Relaxed surfaces of MnTaPt2 (P4/mmm)

Miller indices refer to the conventional cell with roughly a = 2.8 Å, c = 7.8 Å. A slab's termination, or an adsorbate's site, needn't be the most stable one. Unless it was free, the lattice is the bulk crystal's, which may come from another functional.

A (110) slab (6 Mn, 12 Pt and 6 Ta atoms), relaxed in r2SCAN:
24
Lattice="3.9949 0 0 0 7.7491 0 0 0 24.8873" pbc="T T F"
Mn 0 0 7.299
Pt 1.997 1.988 7.484
Ta 0 3.875 7.468
Pt 1.997 5.761 7.484
Mn 1.997 0 9.352
Pt 0 1.893 9.445
Ta 1.997 3.875 9.441
Pt 0 5.856 9.445
Mn 0 0 11.433
Pt 1.997 1.896 11.445
Ta 0 3.875 11.426
Pt 1.997 5.853 11.445
Pt 0 1.896 13.443
Pt 0 5.853 13.443
Mn 1.997 0 13.454
Ta 1.997 3.875 13.461
Pt 1.997 1.892 15.443
Ta 0 3.875 15.446
Pt 1.997 5.857 15.443
Mn 0 0 15.535
Pt 0 1.988 17.403
Ta 1.997 3.875 17.42
Pt 0 5.761 17.403
Mn 1.997 0 17.588

A (103) slab (12 Mn, 24 Pt and 12 Ta atoms), relaxed in r2SCAN with the first 20 atoms held:
48
Lattice="5.6497 0 0 2.8248 11.4833 0 0 0 25.8941" pbc="T T F"
Pt 1.412 4.995 10.819
Pt 4.237 4.995 10.819
Mn 2.825 7.314 11.262
Mn 5.65 7.314 11.262
Pt 4.237 9.633 11.706
Pt 7.062 9.633 11.706
Ta 2.825 0.53 12.216
Ta 5.65 0.53 12.216
Pt 1.412 2.91 12.725
Pt 4.237 2.91 12.725
Mn 2.825 5.229 13.169
Mn 5.65 5.229 13.169
Pt 4.237 7.548 13.612
Pt 7.062 7.548 13.612
Ta 2.825 9.928 14.122
Ta 5.65 9.928 14.122
Pt 1.412 0.825 14.632
Pt 4.237 0.825 14.632
Mn 2.825 3.144 15.075
Mn 5.65 3.144 15.075
Mn 2.825 0.588 7.548
Mn 5.65 0.588 7.548
Pt 1.412 2.816 7.953
Pt 4.237 2.816 7.953
Ta 2.825 5.065 8.492
Ta 5.65 5.065 8.492
Pt 4.237 7.32 9.01
Pt 7.062 7.32 9.01
Mn 2.825 9.535 9.202
Mn 5.65 9.535 9.202
Pt 1.412 0.269 9.793
Pt 4.237 0.269 9.793
Ta 2.825 2.64 10.323
Ta 5.65 2.64 10.323
Pt 1.412 5.469 15.479
Pt 4.237 5.469 15.479
Ta 2.825 7.786 16.095
Ta 5.65 7.786 16.095
Pt 4.237 10.073 16.476
Pt 7.062 10.073 16.476
Mn 2.825 0.805 17.058
Mn 5.65 0.805 17.058
Pt 1.412 3.025 17.313
Pt 4.237 3.025 17.313
Ta 2.825 5.271 17.797
Ta 5.65 5.271 17.797
Pt 4.237 7.471 18.395
Pt 7.062 7.471 18.395

A (203) slab (18 Mn, 36 Pt and 18 Ta atoms), relaxed in r2SCAN with the first 28 atoms held:
72
Lattice="5.6497 0 0 2.8248 17.6638 0 0 0 25.765" pbc="T T F"
Pt 4.237 12.615 10.88
Pt 7.062 12.615 10.88
Ta 2.825 10.198 11.168
Ta 5.65 10.198 11.168
Pt 1.412 7.782 11.456
Pt 4.237 7.782 11.456
Mn 2.825 5.444 11.787
Mn 5.65 5.444 11.787
Pt 1.412 3.106 12.119
Pt 4.237 3.106 12.119
Ta 2.825 0.689 12.407
Ta 5.65 0.689 12.407
Pt 4.237 15.936 12.695
Pt 7.062 15.936 12.695
Mn 2.825 13.598 13.027
Mn 5.65 13.598 13.027
Pt 4.237 11.26 13.358
Pt 7.062 11.26 13.358
Ta 2.825 8.843 13.646
Ta 5.65 8.843 13.646
Pt 1.412 6.426 13.935
Pt 4.237 6.426 13.935
Mn 2.825 4.088 14.266
Mn 5.65 4.088 14.266
Pt 1.412 1.75 14.597
Pt 4.237 1.75 14.597
Ta 2.825 16.997 14.886
Ta 5.65 16.997 14.886
Ta 2.825 3.439 7.561
Ta 5.65 3.439 7.561
Pt 1.412 1.163 7.79
Pt 4.237 1.163 7.79
Mn 2.825 16.435 7.964
Mn 5.65 16.435 7.964
Pt 4.237 14.16 8.413
Pt 7.062 14.16 8.413
Ta 2.825 11.789 8.712
Ta 5.65 11.789 8.712
Pt 4.237 9.426 8.964
Pt 7.062 9.426 8.964
Mn 2.825 6.983 9.236
Mn 5.65 6.983 9.236
Pt 1.412 4.644 9.539
Pt 4.237 4.644 9.539
Ta 2.825 2.132 9.935
Ta 5.65 2.132 9.935
Pt 4.237 17.322 10.211
Pt 7.062 17.322 10.211
Mn 2.825 14.987 10.505
Mn 5.65 14.987 10.505
Pt 4.237 14.59 15.151
Pt 7.062 14.59 15.151
Mn 2.825 12.193 15.528
Mn 5.65 12.193 15.528
Pt 4.237 9.799 15.814
Pt 7.062 9.799 15.814
Ta 2.825 7.321 16.214
Ta 5.65 7.321 16.214
Pt 1.412 4.899 16.354
Pt 4.237 4.899 16.354
Mn 2.825 2.58 16.813
Mn 5.65 2.58 16.813
Pt 1.412 0.094 17.088
Pt 4.237 0.094 17.088
Ta 2.825 15.397 17.341
Ta 5.65 15.397 17.341
Pt 4.237 13.018 17.61
Pt 7.062 13.018 17.61
Mn 2.825 10.738 18.006
Mn 5.65 10.738 18.006
Pt 1.412 8.394 18.248
Pt 4.237 8.394 18.248

A (314) slab (14 Mn, 28 Pt and 14 Ta atoms), relaxed in r2SCAN:
56
Lattice="8.7182 0 0 -1.8306 8.7434 0 0 0 25.4833" pbc="T T F"
Pt 4.224 1.894 7.544
Mn 6.108 3.945 7.482
Pt -0.86 6.285 7.517
Ta 0.944 8.318 7.657
Mn 5.185 6.579 8.226
Pt 0.133 0.111 8.269
Pt 3.513 4.479 8.34
Ta 1.752 2.271 8.365
Mn 6.085 0.433 8.879
Pt 7.834 2.593 9.021
Ta 0.777 4.819 8.975
Pt 2.596 6.96 9.07
Mn 5.099 2.889 9.848
Pt 6.784 5.051 9.886
Ta -0.181 7.249 9.91
Pt 3.396 0.707 9.962
Ta 0.711 1.072 10.731
Pt 2.449 3.268 10.737
Mn 4.182 5.42 10.713
Pt 5.831 7.618 10.666
Pt 6.742 1.417 11.471
Ta -0.206 3.618 11.527
Pt 1.554 5.795 11.547
Mn 3.249 7.987 11.505
Mn 4.146 1.791 12.334
Pt 5.831 3.945 12.31
Ta -1.125 6.149 12.347
Pt 0.634 8.344 12.368
Mn 3.222 4.315 13.15
Pt 4.904 6.505 13.116
Ta 6.663 8.701 13.137
Pt 1.538 2.161 13.174
Pt 5.814 0.311 13.937
Ta 7.574 2.487 13.957
Pt 0.626 4.689 14.013
Mn 2.288 6.862 13.979
Pt 4.92 2.838 14.747
Mn 3.186 0.685 14.771
Ta 6.657 5.034 14.753
Pt -0.293 7.232 14.818
Pt 3.972 5.398 15.522
Pt 0.584 1.055 15.598
Mn 2.27 3.217 15.636
Ta 5.718 7.6 15.574
Pt 2.942 7.889 16.414
Ta 6.591 1.287 16.509
Pt -0.465 3.513 16.463
Mn 1.283 5.673 16.605
Pt 3.856 1.627 17.144
Ta 5.616 3.835 17.119
Pt 7.235 5.995 17.215
Mn 0.353 8.27 17.258
Ta 4.593 6.532 17.827
Pt 3.145 4.212 17.94
Mn 1.261 2.16 18.002
Pt 6.398 8.564 17.967

A (203) slab (18 Mn, 36 Pt and 18 Ta atoms), relaxed in r2SCAN with the first 28 atoms held:
72
Lattice="5.6497 0 0 2.8248 17.6638 0 0 0 25.7219" pbc="T T F"
Pt 4.237 9.137 10.836
Pt 7.062 9.137 10.836
Mn 2.825 6.799 11.168
Mn 5.65 6.799 11.168
Pt 1.412 4.461 11.499
Pt 4.237 4.461 11.499
Ta 2.825 2.044 11.787
Ta 5.65 2.044 11.787
Pt 4.237 17.291 12.076
Pt 7.062 17.291 12.076
Mn 2.825 14.953 12.407
Mn 5.65 14.953 12.407
Pt 4.237 12.615 12.738
Pt 7.062 12.615 12.738
Ta 2.825 10.198 13.027
Ta 5.65 10.198 13.027
Pt 1.412 7.782 13.315
Pt 4.237 7.782 13.315
Mn 2.825 5.444 13.646
Mn 5.65 5.444 13.646
Pt 1.412 3.106 13.978
Pt 4.237 3.106 13.978
Ta 2.825 0.689 14.266
Ta 5.65 0.689 14.266
Pt 4.237 15.936 14.554
Pt 7.062 15.936 14.554
Mn 2.825 13.598 14.886
Mn 5.65 13.598 14.886
Mn 2.825 0.028 7.507
Mn 5.65 0.028 7.507
Pt 4.237 15.48 7.839
Pt 7.062 15.48 7.839
Ta 2.825 13.124 8.089
Ta 5.65 13.124 8.089
Pt 4.237 10.779 8.366
Pt 7.062 10.779 8.366
Mn 2.825 8.302 8.621
Mn 5.65 8.302 8.621
Pt 1.412 5.993 9.059
Pt 4.237 5.993 9.059
Pt 1.412 1.22 9.445
Pt 4.237 1.22 9.445
Ta 2.825 3.589 9.368
Ta 5.65 3.589 9.368
Mn 2.825 16.393 9.925
Mn 5.65 16.393 9.925
Pt 4.237 13.949 10.278
Pt 7.062 13.949 10.278
Ta 2.825 11.539 10.578
Ta 5.65 11.539 10.578
Pt 4.237 11.215 15.251
Pt 7.062 11.215 15.251
Ta 2.825 8.816 15.507
Ta 5.65 8.816 15.507
Pt 1.412 6.383 15.717
Pt 4.237 6.383 15.717
Mn 2.825 3.867 16.35
Mn 5.65 3.867 16.35
Pt 1.412 1.36 16.507
Pt 4.237 1.36 16.507
Ta 2.825 16.646 16.753
Ta 5.65 16.646 16.753
Pt 4.237 14.258 17.022
Pt 7.062 14.258 17.022
Mn 2.825 11.934 17.45
Mn 5.65 11.934 17.45
Pt 4.237 9.309 17.763
Pt 7.062 9.309 17.763
Ta 2.825 6.898 17.937
Ta 5.65 6.898 17.937
Pt 1.412 4.745 18.529
Pt 4.237 4.745 18.529

A (212) slab (18 Mn, 36 Pt and 18 Ta atoms), relaxed in r2SCAN:
72
Lattice="9.59 0 0 2.9332 10.737 0 0 0 24.5365" pbc="T T F"
Pt 7.109 0.612 7.506
Mn 7.771 3.443 7.469
Pt 3.781 5.981 7.506
Mn 4.443 8.811 7.469
Pt 2.466 0.696 7.595
Ta 2.905 3.401 7.613
Pt 8.728 6.065 7.595
Ta 9.167 8.77 7.613
Mn 9.575 1.386 8.472
Mn 6.247 6.754 8.472
Ta 4.843 1.385 8.568
Pt 5.414 4.016 8.606
Pt 10.218 4.026 8.628
Ta 11.105 6.753 8.568
Pt 6.89 9.395 8.628
Pt 11.675 9.384 8.606
Mn 7.86 4.912 9.834
Mn 4.531 10.28 9.834
Pt 2.362 2.206 9.907
Pt 7.24 2.26 9.855
Ta 3.111 4.904 9.877
Pt 3.912 7.628 9.855
Pt 8.623 7.574 9.907
Ta 9.372 10.272 9.877
Pt 8.883 0.307 11.032
Mn 9.59 2.96 11.047
Pt 5.554 5.675 11.032
Mn 6.261 8.328 11.047
Pt 4.019 0.269 11.063
Ta 4.795 2.959 11.078
Pt 10.281 5.638 11.063
Ta 11.056 8.327 11.078
Pt 7.232 3.744 12.247
Pt 3.904 9.112 12.247
Mn 1.664 1.032 12.268
Ta 6.459 1.032 12.268
Pt 2.358 3.688 12.289
Ta 3.131 6.4 12.268
Mn 7.926 6.4 12.268
Pt 8.62 9.057 12.289
Pt 4.036 1.757 13.504
Pt 8.899 1.794 13.473
Ta 4.795 4.473 13.459
Mn 9.59 4.472 13.489
Pt 10.297 7.125 13.504
Pt 5.571 7.163 13.473
Mn 6.262 9.841 13.489
Ta 11.057 9.842 13.459
Pt 7.228 5.226 14.629
Pt 3.9 10.595 14.629
Mn 1.73 2.52 14.703
Ta 6.479 2.528 14.659
Pt 2.35 5.172 14.681
Ta 3.151 7.897 14.659
Mn 7.992 7.889 14.703
Pt 8.612 10.541 14.681
Pt 4.176 3.416 15.93
Pt 8.962 3.406 15.909
Pt 5.634 8.774 15.909
Pt 10.438 8.785 15.93
Ta 8.075 0.679 15.968
Ta 4.747 6.048 15.968
Mn 3.343 0.678 16.065
Mn 9.605 6.046 16.065
Pt 0.862 1.367 16.941
Ta 6.685 4.031 16.923
Pt 7.124 6.736 16.941
Ta 3.356 9.399 16.923
Pt 5.809 1.451 17.03
Pt 2.481 6.82 17.03
Mn 1.819 3.989 17.068
Mn 8.08 9.358 17.068

A (213) slab (18 Mn, 36 Pt and 18 Ta atoms), relaxed in r2SCAN:
72
Lattice="8.7182 0 0 -1.8306 12.4998 0 0 0 25.1137" pbc="T T F"
Mn 6.191 11.172 7.518
Pt 0.965 0.877 7.785
Pt 0.199 7.174 7.776
Ta 2.798 2.857 8.196
Ta 1.872 9.209 8.196
Pt 4.217 5.161 8.413
Pt 3.506 11.394 8.399
Mn 6.991 1.051 8.536
Mn 6.131 7.222 8.513
Pt -0.85 9.54 8.832
Pt 0.118 3.277 8.89
Ta 0.742 11.729 9.044
Ta 1.655 5.456 9.082
Pt 4.416 1.295 9.419
Pt 3.468 7.587 9.412
Mn 6.039 3.499 9.507
Mn 5.112 9.669 9.567
Pt 7.726 5.584 9.96
Pt 6.776 11.837 10.024
Ta 1.664 1.51 10.303
Ta 0.729 7.787 10.292
Pt 3.393 3.688 10.621
Pt 2.472 9.973 10.616
Mn 5.113 5.85 10.826
Mn 4.192 12.086 10.872
Pt 7.657 1.767 11.095
Pt 6.758 8.024 11.083
Ta 0.722 3.933 11.447
Ta -0.2 10.203 11.443
Pt 2.469 6.097 11.71
Pt 1.554 12.349 11.738
Mn 4.14 8.267 11.942
Mn 5.057 2.013 11.956
Pt 6.733 4.166 12.224
Pt 5.825 10.411 12.254
Ta -0.222 6.343 12.539
Ta 0.702 0.111 12.575
Pt 2.466 2.288 12.891
Pt 1.544 8.543 12.86
Mn 4.142 4.441 13.159
Mn 3.228 10.687 13.172
Pt 6.729 0.357 13.404
Pt 5.814 6.605 13.376
Ta -0.242 2.521 13.668
Ta -1.151 8.751 13.671
Pt 1.542 4.687 14.02
Pt 0.61 10.929 14.032
Mn 3.177 6.867 14.242
Mn 4.086 0.604 14.289
Pt 5.805 2.766 14.494
Pt 4.896 8.98 14.498
Ta 7.535 4.944 14.811
Ta 6.64 11.167 14.822
Pt 0.592 7.116 15.09
Pt 1.473 0.87 15.154
Mn 2.256 9.285 15.547
Mn 3.16 2.955 15.607
Pt 4.783 5.158 15.695
Pt 3.9 11.367 15.703
Ta 7.543 0.998 16.032
Ta 6.626 7.224 16.07
Pt 0.363 3.177 16.225
Pt -0.5 9.413 16.282
Mn 2.208 5.403 16.578
Mn 1.237 11.732 16.601
Pt 4.982 1.292 16.701
Pt 3.862 7.56 16.715
Ta 6.401 3.597 16.918
Ta 5.496 9.745 16.919
Pt -0.484 5.576 17.33
Pt -1.549 11.779 17.338
Mn 1.177 7.782 17.597

A (103) slab (12 Mn, 24 Pt and 12 Ta atoms), relaxed in r2SCAN:
48
Lattice="5.6497 0 0 2.8248 11.4833 0 0 0 26.3375" pbc="T T F"
Mn 2.825 10.094 7.67
Pt 1.428 0.862 8.018
Pt 4.222 0.862 8.018
Ta 2.825 3.139 8.552
Ta 5.65 3.08 8.554
Pt 1.405 5.366 8.953
Pt 4.245 5.366 8.953
Mn 2.825 7.579 9.19
Mn 5.65 7.603 9.15
Pt 4.252 9.776 9.843
Pt 7.048 9.776 9.843
Ta 2.825 0.582 10.348
Ta 5.65 0.582 10.331
Pt 1.414 2.927 10.868
Pt 4.236 2.927 10.868
Mn 2.825 5.297 11.204
Mn 5.65 5.295 11.209
Pt 4.238 7.593 11.64
Pt 7.061 7.593 11.64
Ta 2.825 9.946 12.273
Ta 5.65 9.947 12.285
Pt 1.412 0.833 12.776
Pt 4.238 0.833 12.776
Mn 2.825 3.144 13.169
Mn 5.65 3.142 13.167
Pt 1.413 5.453 13.559
Pt 4.236 5.453 13.559
Ta 2.825 7.823 14.064
Ta 5.65 7.822 14.052
Pt 4.238 10.176 14.697
Pt 7.061 10.176 14.697
Mn 2.825 0.991 15.126
Mn 5.65 0.989 15.132
Pt 1.411 3.359 15.468
Pt 4.239 3.359 15.468
Ta 2.825 5.704 16.005
Ta 5.65 5.704 15.988
Pt 4.252 7.993 16.494
Pt 7.048 7.993 16.494
Mn 2.825 10.19 17.147
Mn 5.65 10.166 17.187
Pt 1.42 0.92 17.382
Pt 4.23 0.92 17.382
Ta 5.65 3.147 17.784
Ta 2.825 3.205 17.783
Pt 1.397 5.424 18.318
Pt 4.253 5.424 18.318
Mn 2.825 7.674 18.668

A (203) slab (18 Mn, 36 Pt and 18 Ta atoms), relaxed in r2SCAN:
72
Lattice="5.6497 0 0 2.8248 17.6638 0 0 0 26.0533" pbc="T T F"
Mn 2.825 16.468 7.546
Pt 4.236 14.178 7.738
Pt 7.064 14.178 7.738
Ta 2.825 11.915 8.088
Ta 5.65 11.869 8.094
Pt 4.232 9.534 8.361
Pt 7.067 9.534 8.361
Mn 2.825 7.006 8.597
Mn 5.65 7.016 8.598
Pt 1.411 4.68 9.017
Pt 4.239 4.68 9.017
Ta 2.825 2.312 9.388
Ta 5.65 2.309 9.375
Pt 4.236 17.625 9.504
Pt 7.063 17.625 9.504
Mn 5.65 15.193 9.737
Mn 2.825 15.054 9.851
Pt 4.244 12.618 10.29
Pt 7.055 12.618 10.29
Ta 2.825 10.234 10.588
Ta 5.65 10.216 10.596
Pt 1.414 7.82 10.798
Pt 4.236 7.82 10.798
Mn 2.825 5.457 11.11
Mn 5.65 5.461 11.109
Pt 1.413 3.112 11.574
Pt 4.237 3.112 11.574
Ta 2.825 0.701 11.815
Ta 5.65 0.702 11.804
Pt 4.239 15.968 11.999
Pt 7.061 15.968 11.999
Mn 2.825 13.616 12.374
Mn 5.65 13.63 12.363
Pt 4.239 11.272 12.782
Pt 7.06 11.272 12.782
Ta 2.825 8.849 13.022
Ta 5.65 8.838 13.032
Pt 1.414 6.415 13.273
Pt 4.235 6.415 13.273
Mn 2.825 4.057 13.692
Mn 5.65 4.071 13.68
Pt 1.414 1.719 14.055
Pt 4.236 1.719 14.055
Ta 5.65 16.985 14.239
Ta 2.825 16.984 14.25
Pt 4.238 14.575 14.48
Pt 7.062 14.575 14.48
Mn 2.825 12.226 14.946
Mn 5.65 12.23 14.945
Pt 4.238 9.867 15.256
Pt 7.061 9.867 15.256
Ta 2.825 7.471 15.458
Ta 5.65 7.453 15.466
Pt 1.419 5.069 15.765
Pt 4.231 5.069 15.765
Mn 5.65 2.633 16.203
Mn 2.825 2.494 16.316
Pt 1.411 0.062 16.55
Pt 4.238 0.062 16.55
Ta 2.825 15.378 16.679
Ta 5.65 15.375 16.667
Pt 4.236 13.007 17.037
Pt 7.064 13.007 17.037
Mn 2.825 10.671 17.457
Mn 5.65 10.681 17.457
Pt 1.408 8.153 17.693
Pt 4.242 8.153 17.693
Ta 2.825 5.818 17.961
Ta 5.65 5.772 17.966
Pt 1.411 3.509 18.316
Pt 4.239 3.509 18.316
Mn 5.65 1.219 18.509
